Relaxed structures from a DFT study of interstitial H near the interface of Si3N4 on Si(001)

They can include metastable forms and reference structures, such as a clean host or a free molecule. Learned potentials proposed many of the starting structures, and made any amorphous part.

A periodic cell (H19N72Si163, charge +1), relaxed in r2SCAN:
254
Lattice="11.5491 0 0 0 11.5491 0 0.5542 0.4135 28.1478" pbc="T T T"
N 6.864 3.529 0.017
Si 6.572 8.952 0.043
N 11.407 5.029 0.076
N 6.565 10.641 0.113
H 0.113 5.992 0.262
N 4.044 3.935 0.45
N 4.164 0.225 0.56
Si 9.721 0.46 0.789
Si 9.932 4.555 0.972
Si 9.729 8.467 0.965
Si 2.486 3.463 1.135
Si 5.646 3.798 1.205
Si 2.557 11.522 1.229
Si 2.817 7.727 1.316
Si 5.652 11.418 1.403
Si 5.213 7.834 1.537
Si 9.973 2.368 2.213
Si 2.129 5.664 2.33
Si 9.774 6.389 2.365
Si 5.887 5.807 2.497
Si 9.636 10.207 2.474
Si 5.996 1.918 2.571
Si 2.167 9.64 2.566
Si 2.271 1.807 2.696
Si 5.72 9.68 2.92
Si 8.04 2.161 3.719
Si 0.189 6.052 3.688
Si 0.205 2.146 3.783
Si 7.875 6.048 3.758
Si 0.102 9.884 3.758
Si 3.968 5.769 3.875
Si 7.828 9.848 3.943
Si 4.148 1.929 4.049
Si 3.842 9.733 4.211
Si 0.183 4.109 5.101
Si 7.93 4.08 5.108
Si 0.169 7.922 5.126
Si 0.165 0.221 5.19
Si 7.895 0.268 5.221
Si 7.852 7.882 5.226
Si 4.047 3.927 5.292
Si 3.949 7.697 5.305
Si 4.005 0.12 5.487
Si 9.828 4.061 6.508
Si 9.81 7.85 6.532
Si 9.809 0.177 6.6
Si 2.062 4.031 6.554
Si 6.019 4.032 6.551
Si 2.02 7.841 6.599
Si 5.93 7.833 6.585
Si 2.012 0.198 6.684
Si 6.012 0.182 6.678
Si 9.81 2.157 7.909
Si 9.811 5.951 7.93
Si 9.805 9.749 7.933
Si 5.975 2.148 7.969
Si 2.036 2.154 7.976
Si 2.052 5.931 7.95
Si 5.965 5.931 7.951
Si 5.97 9.746 7.961
Si 2.063 9.757 7.963
Si 4.005 2.155 9.283
Si 7.905 2.156 9.308
Si 11.685 2.157 9.341
Si 11.711 5.934 9.331
Si 4.005 5.955 9.278
Si 7.883 5.951 9.305
Si 7.886 9.718 9.321
Si 11.71 9.726 9.336
Si 4.016 9.759 9.29
Si 4.012 0.174 10.564
Si 7.905 0.169 10.56
Si 11.696 0.164 10.588
Si 3.994 4.071 10.674
Si 7.873 4.075 10.712
Si 11.716 4.069 10.741
Si 4.01 7.838 10.7
Si 7.861 7.81 10.746
Si 11.729 7.809 10.753
Si 5.966 0.186 11.858
Si 2.081 11.722 11.901
Si 9.793 11.67 11.948
Si 5.903 4.097 12.043
Si 2.115 4.09 12.1
Si 9.793 4.076 12.084
Si 2.127 7.82 12.139
Si 5.899 7.816 12.117
Si 9.792 7.779 12.106
Si 5.924 2.085 13.222
Si 9.803 2.06 13.25
Si 2.105 2.066 13.275
Si 9.791 9.761 13.338
Si 2.069 9.862 13.322
Si 5.973 9.875 13.267
Si 2.149 5.924 13.65
Si 5.857 5.904 13.607
Si 9.795 5.915 13.594
Si 7.85 2.014 14.509
Si 11.723 2.014 14.575
Si 4.034 2.079 14.608
Si 4.042 10.101 14.557
Si 7.861 9.742 14.662
Si 11.699 9.785 14.701
Si 7.805 5.85 14.926
Si 11.751 5.928 14.995
Si 4.018 6.023 15.226
H 4.021 3.419 15.319
Si 7.857 11.721 15.909
Si 4.116 8.317 15.973
Si 11.631 11.727 16.013
Si 7.841 3.737 16.059
Si 11.718 3.782 16.08
Si 7.768 7.878 16.139
Si 4.014 0.342 16.154
Si 11.823 7.991 16.237
H 9.599 9.805 17.139
Si 9.678 0.677 17.288
Si 9.784 3.144 17.279
Si 9.73 8.316 17.307
Si 1.971 0.257 17.399
Si 3.979 4.286 17.387
Si 5.913 8.57 17.449
Si 2.336 8.711 17.378
Si 6.052 11.72 17.383
Si 6.194 3.217 17.682
Si 1.756 3.303 17.767
N 6.093 10.158 18.186
N 2.1 10.267 18.257
N 1.594 1.642 18.497
N 6.324 1.553 18.462
N 2.754 7.432 18.512
N 5.637 7.394 18.707
N 9.799 3.996 18.87
N 1.277 4.548 18.936
H 6.418 6.772 18.895
H 11.566 7.188 18.879
H 6.838 10.124 18.894
N 6.693 4.347 18.957
N 4.007 5.05 19.243
Si 4.164 6.867 19.363
N 11.123 9.896 19.444
Si 9.918 11.161 19.412
Si 1.336 7.342 19.513
Si 9.813 8.717 19.614
Si 8.248 4.069 19.694
Si 11.298 4.251 19.77
Si 1.235 10.16 19.788
Si 0.765 1.366 20.069
N 8.739 10.078 20.125
N 10.656 0.871 20.25
Si 6.446 1.671 20.221
Si 5.404 4.273 20.165
Si 2.407 4.889 20.249
H 10.033 1.646 20.454
N 1.636 8.733 20.522
N 7.838 2.621 20.629
N 5.118 2.692 20.677
N 0.509 2.936 20.659
N 1.729 6.338 20.792
H 4.03 10.297 20.841
N 1.585 11.535 20.813
N 9.295 7.759 20.983
H 6.155 8.702 20.987
N 8.399 5.05 21.106
N 4.131 7.125 21.122
N 10.951 5.072 21.276
N 6.007 0.552 21.495
H 6.521 5.799 21.539
Si 2.568 7.728 21.509
N 5.765 5.126 21.596
Si 8.357 9.215 21.608
N 3.115 4.373 21.747
Si 9.602 6.158 21.696
N 6.628 9.207 21.735
N 4 10.394 21.859
Si 8.317 3.586 22.011
Si 4.901 1.782 22.146
Si 11.258 3.494 22.054
Si 4.284 5.701 22.193
Si 2.664 11.467 22.223
N 3.185 1.573 22.335
Si 5.711 10.563 22.291
N 9.8 2.775 22.387
H 11.602 8.791 22.51
Si 2.522 3.102 22.807
H 11.039 11.566 22.792
N 11.32 7.971 23.036
N 2.432 8.076 23.095
N 0.844 3.046 23.206
N 8.979 9.534 23.23
N 9.309 6.415 23.425
N 8.002 3.803 23.714
N 8.238 0.938 23.847
N 5.458 2.026 23.797
Si 9.836 8.082 23.835
N 2.117 10.834 23.795
N 10.91 11.518 23.802
Si 9.119 2.406 23.911
N 4.238 5.944 23.888
Si 1.121 7.428 23.919
N 6.067 10.816 23.992
N 1.38 5.783 24.058
H 4.46 7.919 24.223
Si 9.247 11.077 24.177
N 3.114 3.534 24.331
Si 2.689 9.243 24.309
Si 6.604 0.874 24.435
H 0.62 5.269 24.5
Si 8.407 5.323 24.486
Si 2.842 5.2 24.729
N 4.322 8.819 24.673
Si 12.002 2.742 24.832
Si 0.818 11.537 24.766
N 7.058 6.301 24.875
Si 5.511 5.641 25.007
N 10.297 2.507 25.07
Si 4.485 2.793 25.051
N 1.423 8.428 25.311
Si 5.575 9.764 25.283
N 1.316 1.486 25.515
N 10.116 8.397 25.552
N 5.25 4.139 25.772
N 8.825 10.835 25.85
N 11.964 4.091 25.881
N 9.13 4.88 26.011
N 11.912 10.71 26.137
N 6.589 1.006 26.175
Si 10.327 3.723 26.248
N 3.939 1.733 26.296
N 6.995 8.839 26.271
Si 11.683 9.034 26.259
Si 6.78 7.077 26.437
Si 8.834 9.224 26.352
N 2.827 5.333 26.464
N 4.754 10.579 26.505
N 5.201 6.519 26.551
Si 2.321 1.717 26.931
Si 5.047 0.633 26.988
H 4.055 10.034 26.992
Si 8.014 11.939 27.025
Si 1.427 4.577 27.147
Si 4.454 5.06 27.058
H 10.301 3.255 27.631
Si 8.592 5.08 27.68
N 7.8 6.581 27.68
Si 12.011 11.077 27.818
N 9.047 1.335 27.886
N 2.068 3.183 27.923
H 2.993 8.326 28.032
N 11.617 9.247 28.021
N 2.05 11.886 27.983
H 7.761 2.975 28.114
H 8.389 7.311 28.073
N 8.853 9 28.059

A periodic cell (H19N72Si163, charge +1), relaxed in r2SCAN:
254
Lattice="11.5491 0 0 0 11.5491 0 0.5542 0.4135 28.1478" pbc="T T T"
N 6.857 3.53 0.024
Si 6.561 8.95 0.037
N 11.4 5.027 0.089
N 6.558 10.638 0.12
H 0.097 5.995 0.257
N 4.033 3.934 0.463
N 4.154 0.222 0.569
Si 9.713 0.46 0.789
Si 9.92 4.556 0.973
Si 9.715 8.469 0.966
Si 2.475 3.458 1.139
Si 5.636 3.797 1.208
Si 2.546 11.517 1.231
Si 2.804 7.723 1.312
Si 5.643 11.412 1.407
Si 5.201 7.832 1.532
Si 9.962 2.37 2.208
Si 2.116 5.663 2.332
Si 9.762 6.391 2.367
Si 5.876 5.809 2.497
Si 9.623 10.209 2.475
Si 5.985 1.916 2.568
Si 2.154 9.634 2.564
Si 2.259 1.803 2.698
Si 5.705 9.673 2.919
Si 8.028 2.163 3.711
Si 0.175 6.056 3.689
Si 0.192 2.147 3.779
Si 7.863 6.052 3.758
Si 0.09 9.883 3.755
Si 3.956 5.771 3.875
Si 7.813 9.847 3.938
Si 4.138 1.93 4.045
Si 3.828 9.732 4.208
Si 0.169 4.109 5.096
Si 7.915 4.08 5.1
Si 0.154 7.926 5.128
Si 0.152 0.223 5.181
Si 7.876 0.27 5.205
Si 7.839 7.887 5.226
Si 4.034 3.927 5.287
Si 3.937 7.698 5.305
Si 3.991 0.12 5.479
Si 2.049 4.03 6.546
Si 6.007 4.032 6.544
Si 9.812 4.059 6.499
Si 9.794 7.861 6.536
Si 9.789 0.178 6.577
Si 2.007 7.849 6.597
Si 5.917 7.84 6.584
Si 1.999 0.202 6.674
Si 5.999 0.186 6.667
Si 9.784 2.147 7.891
Si 2.037 5.932 7.938
Si 5.955 5.932 7.94
Si 9.789 5.95 7.915
Si 9.781 9.772 7.93
Si 5.961 2.147 7.961
Si 2.023 2.154 7.969
Si 2.053 9.768 7.959
Si 5.957 9.758 7.956
Si 7.889 2.148 9.3
Si 11.659 2.134 9.314
Si 3.994 2.152 9.276
Si 7.868 5.949 9.299
Si 11.69 5.932 9.308
Si 3.993 5.958 9.259
Si 7.865 9.742 9.325
Si 4.006 9.782 9.287
Si 11.693 9.762 9.322
Si 4.006 0.188 10.584
Si 7.878 0.185 10.588
Si 11.7 0.177 10.617
Si 11.656 4.048 10.691
Si 3.99 4.075 10.652
Si 7.853 4.065 10.698
Si 4.011 7.846 10.669
Si 7.848 7.821 10.723
Si 11.673 7.828 10.7
Si 2.095 0.214 11.946
Si 5.94 0.225 11.908
Si 2.067 4.02 12.014
Si 5.891 4.071 12.036
Si 2.085 7.902 12.043
Si 9.782 11.672 11.953
Si 9.765 4.062 12.078
Si 5.898 7.841 12.093
Si 9.768 7.793 12.095
Si 5.876 2.119 13.31
Si 9.792 2.054 13.257
Si 1.797 5.944 13.341
Si 9.781 9.763 13.346
Si 2.056 9.874 13.333
Si 5.974 9.879 13.269
Si 2.132 2.102 13.361
Si 5.908 5.911 13.54
Si 9.755 5.919 13.569
Si 7.847 2.017 14.525
H 2.97 5.783 14.494
Si 11.71 2.017 14.587
Si 4.045 10.033 14.556
Si 7.855 9.74 14.675
Si 11.689 9.785 14.708
Si 4.028 2.199 14.791
Si 7.804 5.844 14.938
Si 11.676 5.926 15.005
Si 4.319 5.928 15.351
Si 7.85 11.72 15.923
Si 4.155 8.281 16.016
Si 11.635 11.726 16.023
Si 4.013 0.281 16.139
Si 7.877 3.732 16.077
Si 11.724 3.777 16.094
Si 7.779 7.874 16.153
Si 11.841 7.992 16.24
Si 4.036 3.747 16.642
H 9.616 9.787 17.122
Si 9.681 0.675 17.293
Si 9.805 3.15 17.29
Si 9.747 8.301 17.317
Si 2.362 8.679 17.411
Si 6.044 11.699 17.401
Si 1.985 11.784 17.403
Si 5.941 8.547 17.502
Si 6.211 3.194 17.667
Si 1.809 3.302 17.748
N 6.105 10.143 18.212
N 2.104 10.244 18.26
N 6.311 1.54 18.465
N 1.621 1.636 18.482
N 2.773 7.424 18.546
N 5.66 7.368 18.741
H 6.398 6.675 18.835
N 9.816 3.998 18.871
N 6.667 4.331 18.947
N 1.346 4.524 18.939
H 11.592 7.176 18.899
H 6.836 10.122 18.935
N 4.029 5.092 19.429
Si 4.184 6.827 19.415
N 11.131 9.888 19.444
Si 9.926 11.153 19.415
Si 1.359 7.326 19.549
Si 9.822 8.712 19.625
Si 8.241 4.066 19.68
Si 11.34 4.248 19.764
Si 1.244 10.146 19.802
Si 0.783 1.363 20.061
N 8.746 10.074 20.126
N 10.67 0.869 20.233
Si 6.436 1.678 20.231
Si 5.381 4.294 20.191
Si 2.483 4.887 20.268
H 10.05 1.647 20.436
N 1.641 8.727 20.549
N 7.841 2.617 20.618
N 5.119 2.696 20.695
N 0.513 2.925 20.657
N 1.757 6.326 20.821
N 1.595 11.532 20.81
H 4.017 10.266 20.866
N 9.298 7.755 20.985
N 8.405 5.047 21.09
H 6.124 8.644 21.058
N 4.165 7.168 21.184
N 10.963 5.067 21.269
N 6.004 0.554 21.507
Si 2.589 7.723 21.536
H 6.535 5.784 21.608
Si 8.351 9.209 21.609
N 5.792 5.099 21.663
Si 9.607 6.149 21.689
N 6.626 9.21 21.741
N 3.107 4.367 21.81
N 3.996 10.392 21.879
Si 11.259 3.486 22.049
Si 8.31 3.587 22.001
Si 4.894 1.79 22.156
Si 4.298 5.699 22.217
Si 2.663 11.468 22.235
Si 5.707 10.564 22.297
N 3.179 1.571 22.358
N 9.795 2.775 22.383
H 11.601 8.781 22.514
Si 2.515 3.101 22.837
H 11.031 11.564 22.798
N 11.313 7.967 23.046
N 2.418 8.076 23.119
N 0.831 3.035 23.215
N 8.973 9.534 23.232
N 9.299 6.411 23.42
N 7.998 3.803 23.708
N 5.448 2.03 23.812
Si 9.826 8.078 23.835
N 2.106 10.833 23.807
N 10.899 11.518 23.808
N 8.229 0.938 23.852
Si 9.113 2.407 23.905
N 4.226 5.943 23.917
Si 1.109 7.424 23.934
N 6.058 10.818 24.003
N 1.364 5.781 24.082
H 4.443 7.916 24.243
Si 9.236 11.077 24.178
Si 2.676 9.242 24.324
Si 6.594 0.877 24.441
N 3.09 3.525 24.373
H 0.603 5.268 24.52
Si 8.396 5.321 24.481
Si 2.83 5.199 24.744
N 4.31 8.818 24.69
Si 11.99 2.739 24.839
Si 0.805 11.536 24.773
N 7.049 6.297 24.884
Si 5.502 5.636 25.02
N 10.284 2.504 25.073
Si 4.474 2.792 25.068
N 1.41 8.427 25.329
Si 5.565 9.764 25.288
N 1.3 1.481 25.529
N 10.102 8.392 25.556
N 5.244 4.135 25.792
N 11.951 4.083 25.895
N 8.815 10.834 25.853
N 9.117 4.879 26.012
N 11.893 10.709 26.144
N 6.58 1.005 26.184
N 3.929 1.727 26.311
Si 10.312 3.719 26.25
N 6.987 8.837 26.279
Si 11.669 9.031 26.264
Si 6.773 7.073 26.443
Si 8.824 9.222 26.353
N 2.815 5.337 26.483
N 4.752 10.574 26.521
N 5.197 6.516 26.569
Si 2.31 1.714 26.935
Si 5.039 0.629 26.996
H 4.04 10.033 26.993
Si 8.005 11.937 27.027
Si 4.443 5.061 27.069
Si 1.417 4.574 27.155
H 10.276 3.257 27.635
Si 8.583 5.08 27.679
N 7.794 6.582 27.69
Si 12 11.075 27.822
N 9.036 1.333 27.893
N 2.056 3.179 27.933
H 2.977 8.322 28.03
N 11.606 9.246 28.03
N 2.038 11.882 27.99
H 7.749 2.975 28.114
H 8.389 7.31 28.073
N 8.843 9 28.063

A periodic cell (H19N72Si163, net moment 1 μB), relaxed in r2SCAN:
254
Lattice="11.5491 0 0 0 11.5491 0 0.5542 0.4135 28.1478" pbc="T T T"
N 6.857 3.528 0.02
Si 6.556 8.949 0.038
N 11.394 5.026 0.089
N 6.552 10.637 0.115
H 0.104 5.988 0.271
N 4.035 3.927 0.46
N 4.155 0.225 0.567
Si 9.709 0.457 0.792
Si 9.915 4.558 0.974
Si 9.711 8.467 0.967
Si 2.477 3.454 1.14
Si 5.639 3.794 1.207
Si 2.547 11.515 1.23
Si 2.814 7.72 1.315
Si 5.644 11.414 1.405
Si 5.208 7.83 1.538
Si 9.964 2.368 2.21
Si 2.126 5.657 2.329
Si 9.766 6.39 2.369
Si 5.885 5.804 2.498
Si 9.629 10.206 2.476
Si 5.992 1.914 2.57
Si 2.166 9.633 2.563
Si 2.266 1.799 2.699
Si 5.716 9.675 2.92
Si 8.036 2.158 3.718
Si 0.188 6.049 3.682
Si 0.103 9.882 3.75
Si 0.201 2.144 3.778
Si 7.872 6.046 3.762
Si 3.965 5.766 3.875
Si 7.824 9.845 3.944
Si 4.146 1.925 4.047
Si 3.84 9.73 4.209
Si 0.187 4.106 5.095
Si 7.932 4.076 5.108
Si 0.181 7.92 5.113
Si 0.169 0.218 5.181
Si 7.896 0.266 5.218
Si 7.858 7.882 5.23
Si 4.049 3.923 5.291
Si 3.953 7.694 5.304
Si 4.007 0.116 5.484
Si 6.023 4.028 6.549
Si 9.836 4.055 6.502
Si 9.832 7.851 6.518
Si 9.817 0.172 6.587
Si 2.065 4.027 6.551
Si 2.025 7.841 6.597
Si 5.933 7.832 6.584
Si 2.015 0.197 6.678
Si 6.015 0.18 6.675
Si 9.822 2.146 7.9
Si 2.059 5.929 7.946
Si 5.974 5.929 7.946
Si 9.833 5.953 7.908
Si 9.832 9.749 7.917
Si 2.042 2.149 7.974
Si 5.984 2.142 7.966
Si 5.98 9.747 7.959
Si 2.073 9.758 7.96
Si 7.921 2.144 9.296
Si 11.693 2.149 9.342
Si 4.013 2.15 9.279
Si 11.719 5.933 9.326
Si 4.011 5.953 9.273
Si 7.91 5.958 9.274
Si 7.915 9.704 9.291
Si 11.726 9.741 9.341
Si 4.023 9.763 9.29
Si 7.938 11.693 10.535
Si 4.017 0.177 10.571
Si 11.73 0.172 10.618
Si 3.996 4.064 10.665
Si 7.914 4.081 10.669
Si 11.726 4.063 10.733
Si 4.013 7.839 10.692
Si 7.877 7.809 10.725
Si 11.728 7.815 10.739
Si 5.997 11.686 11.819
Si 2.118 0.2 11.957
Si 5.948 4.135 11.969
Si 9.808 11.663 11.953
Si 2.12 4.091 12.095
Si 9.805 4.072 12.08
Si 2.117 7.831 12.117
Si 5.918 7.814 12.089
Si 9.795 7.78 12.099
Si 6.208 2.098 13.01
Si 9.835 2.056 13.248
Si 2.104 2.11 13.341
Si 9.794 9.754 13.346
Si 2.066 9.854 13.33
Si 5.975 9.856 13.269
Si 2.131 5.938 13.607
Si 5.871 5.902 13.561
Si 9.798 5.915 13.585
H 5.029 2.229 14.136
Si 7.92 2.012 14.521
Si 11.717 2.023 14.596
Si 4.041 10.037 14.562
Si 7.858 9.732 14.67
Si 11.698 9.779 14.715
Si 7.803 5.843 14.912
Si 11.747 5.926 14.989
Si 3.682 2.23 15.052
Si 4.01 5.945 15.128
Si 7.83 11.714 15.911
Si 4.101 8.243 15.981
Si 11.627 11.726 16.021
Si 7.832 3.74 16.066
Si 11.697 3.792 16.098
Si 7.755 7.862 16.143
Si 3.974 0.245 16.169
Si 11.825 7.979 16.248
Si 3.921 3.884 16.689
H 9.59 9.787 17.132
Si 9.661 0.677 17.281
Si 9.768 3.155 17.279
Si 9.723 8.298 17.308
Si 2.333 8.687 17.409
Si 6.016 11.705 17.387
Si 1.962 11.779 17.42
Si 5.894 8.534 17.467
Si 6.141 3.223 17.646
Si 1.774 3.322 17.751
N 6.075 10.137 18.179
N 2.071 10.242 18.284
N 1.603 1.642 18.493
N 6.263 1.554 18.452
N 2.749 7.441 18.561
N 5.637 7.38 18.743
H 6.366 6.674 18.814
N 9.784 3.998 18.871
N 6.634 4.338 18.944
H 11.564 7.186 18.913
H 6.81 10.101 18.898
N 1.304 4.538 18.958
N 4.001 5.107 19.443
Si 4.162 6.841 19.415
Si 9.899 11.153 19.405
N 11.101 9.888 19.455
Si 1.334 7.336 19.557
Si 9.795 8.71 19.615
Si 8.209 4.067 19.671
Si 11.306 4.249 19.767
Si 1.212 10.147 19.813
Si 0.758 1.366 20.059
N 8.716 10.074 20.12
N 10.643 0.869 20.227
Si 6.402 1.685 20.214
Si 5.355 4.304 20.189
Si 2.45 4.899 20.272
H 10.024 1.651 20.41
N 7.81 2.618 20.612
N 1.607 8.734 20.571
N 5.091 2.705 20.695
N 0.481 2.924 20.662
N 1.731 6.337 20.833
N 1.563 11.535 20.824
H 3.989 10.259 20.868
N 9.276 7.758 20.987
H 6.11 8.659 21.043
N 8.377 5.046 21.087
N 4.145 7.178 21.19
N 10.934 5.068 21.276
N 5.978 0.559 21.499
Si 2.568 7.729 21.541
H 6.508 5.791 21.607
Si 8.33 9.213 21.602
N 5.768 5.102 21.667
Si 9.579 6.149 21.684
N 6.605 9.213 21.741
N 3.079 4.375 21.815
N 3.974 10.395 21.881
Si 11.235 3.487 22.05
Si 8.286 3.585 21.994
Si 4.873 1.794 22.152
Si 4.273 5.706 22.215
Si 2.639 11.472 22.234
Si 5.687 10.57 22.29
N 3.159 1.574 22.362
N 9.771 2.772 22.38
H 11.588 8.758 22.483
Si 2.494 3.106 22.836
H 11.02 11.565 22.797
N 11.301 7.97 23.051
N 2.406 8.075 23.127
N 0.81 3.04 23.218
N 8.955 9.537 23.229
N 9.277 6.416 23.417
N 7.98 3.805 23.707
N 5.433 2.032 23.809
Si 9.81 8.082 23.829
N 2.091 10.835 23.811
N 10.885 11.52 23.807
N 8.213 0.94 23.851
Si 9.094 2.41 23.902
N 4.208 5.945 23.919
Si 1.095 7.427 23.939
N 6.042 10.821 23.998
N 1.347 5.784 24.094
H 4.431 7.92 24.241
Si 9.221 11.078 24.173
Si 2.662 9.244 24.326
Si 6.579 0.879 24.437
N 3.073 3.526 24.375
H 0.585 5.27 24.526
Si 8.381 5.324 24.477
Si 2.815 5.2 24.747
N 4.297 8.819 24.695
Si 11.975 2.738 24.84
Si 0.79 11.536 24.773
N 7.033 6.298 24.883
Si 5.486 5.637 25.018
N 10.267 2.507 25.07
Si 4.459 2.793 25.064
N 1.399 8.428 25.334
Si 5.554 9.767 25.285
N 1.286 1.481 25.531
N 10.091 8.392 25.553
N 5.232 4.135 25.788
N 8.803 10.834 25.849
N 11.938 4.077 25.903
N 9.108 4.885 26.006
N 11.877 10.711 26.145
N 6.572 1.008 26.181
Si 10.296 3.72 26.247
N 3.919 1.726 26.308
N 6.978 8.837 26.278
Si 11.656 9.033 26.264
Si 6.761 7.073 26.442
Si 8.814 9.222 26.351
N 2.807 5.333 26.487
N 4.745 10.577 26.52
N 5.185 6.515 26.57
Si 2.301 1.712 26.935
Si 5.034 0.632 26.995
H 4.036 10.035 26.996
Si 7.998 11.936 27.024
Si 4.436 5.057 27.069
Si 1.409 4.57 27.159
H 10.246 3.255 27.631
Si 8.579 5.083 27.676
N 7.785 6.582 27.686
Si 11.994 11.073 27.823
N 9.032 1.326 27.892
N 2.052 3.175 27.935
H 2.986 8.32 28.033
N 11.6 9.244 28.029
N 2.035 11.877 27.989
H 7.752 2.974 28.111
H 8.378 7.311 28.071
N 8.838 9 28.061
